Relaxed point defects in AlPt8 (P-31m)

Each is one defect in a periodic cell, named by the atoms that it adds and removes. Nearby atoms may have rearranged, and its site needn't be the most stable one. Unless it was free, the lattice is the bulk crystal's, which may come from another functional.

One Pt vacancy (Al8Pt63), relaxed in r2SCAN:
71
Lattice="4.8273 8.3611 0 4.8273 -8.3611 0 0 0 -13.4468" pbc="T T T"
Pt 4.072 -6.958 -11.286
Pt 6.403 -5.536 -11.286
Pt 4.006 -4.228 -11.286
Pt 1.634 -2.818 -11.256
Pt 6.438 -2.808 -11.261
Pt 4.053 -1.394 -11.264
Pt 8.865 -1.357 -11.256
Pt 1.59 0.009 -11.261
Pt 6.422 0.026 -11.264
Pt 4.007 1.368 -11.264
Pt 6.454 2.799 -11.261
Pt 3.984 4.175 -11.256
Pt 5.62 -6.984 -8.943
Pt 3.21 -5.556 -8.943
Pt 5.652 -4.183 -8.943
Pt 3.195 -2.8 -8.918
Pt 8.03 -2.811 -8.934
Pt 0.792 -1.368 -8.934
Pt 5.612 -1.375 -8.933
Pt 3.244 0.007 -8.933
Pt 8.068 -0.014 -8.918
Pt 5.625 1.367 -8.933
Pt 3.219 2.813 -8.918
Pt 5.66 4.179 -8.934
Al 4.827 -8.356 -6.723
Pt 4.827 -5.574 -6.723
Al 2.418 -4.183 -6.723
Al 7.236 -4.183 -6.723
Pt 4.827 -2.797 -6.723
Pt 2.416 -1.392 -6.723
Pt 7.238 -1.392 -6.723
Al 4.827 0 -6.723
Pt 2.405 1.398 -6.723
Pt 7.25 1.398 -6.723
Pt 4.827 2.784 -6.723
Pt 4.827 5.574 -6.723
Pt 4.035 -6.984 -4.504
Pt 6.444 -5.556 -4.504
Pt 4.003 -4.183 -4.504
Pt 1.625 -2.811 -4.513
Pt 6.459 -2.8 -4.529
Pt 4.042 -1.375 -4.514
Pt 8.863 -1.368 -4.513
Pt 1.587 -0.014 -4.529
Pt 6.41 0.007 -4.514
Pt 4.029 1.367 -4.514
Pt 6.436 2.813 -4.529
Pt 3.994 4.179 -4.513
Pt 5.582 -6.958 -2.16
Pt 3.252 -5.536 -2.16
Pt 5.648 -4.228 -2.16
Pt 3.216 -2.808 -2.186
Pt 8.021 -2.818 -2.191
Pt 0.79 -1.357 -2.191
Pt 5.602 -1.394 -2.183
Pt 3.233 0.026 -2.183
Pt 8.065 0.009 -2.186
Pt 5.647 1.368 -2.183
Pt 3.201 2.799 -2.186
Pt 5.671 4.175 -2.191
Al 4.827 -8.329 0
Al 2.441 -4.196 0
Al 7.213 -4.196 0
Pt 4.827 -2.92 0
Pt 2.438 -1.38 0
Pt 7.217 -1.38 0
Al 4.827 0 0
Pt 2.298 1.46 0
Pt 7.356 1.46 0
Pt 4.827 2.759 0
Pt 4.827 5.574 0
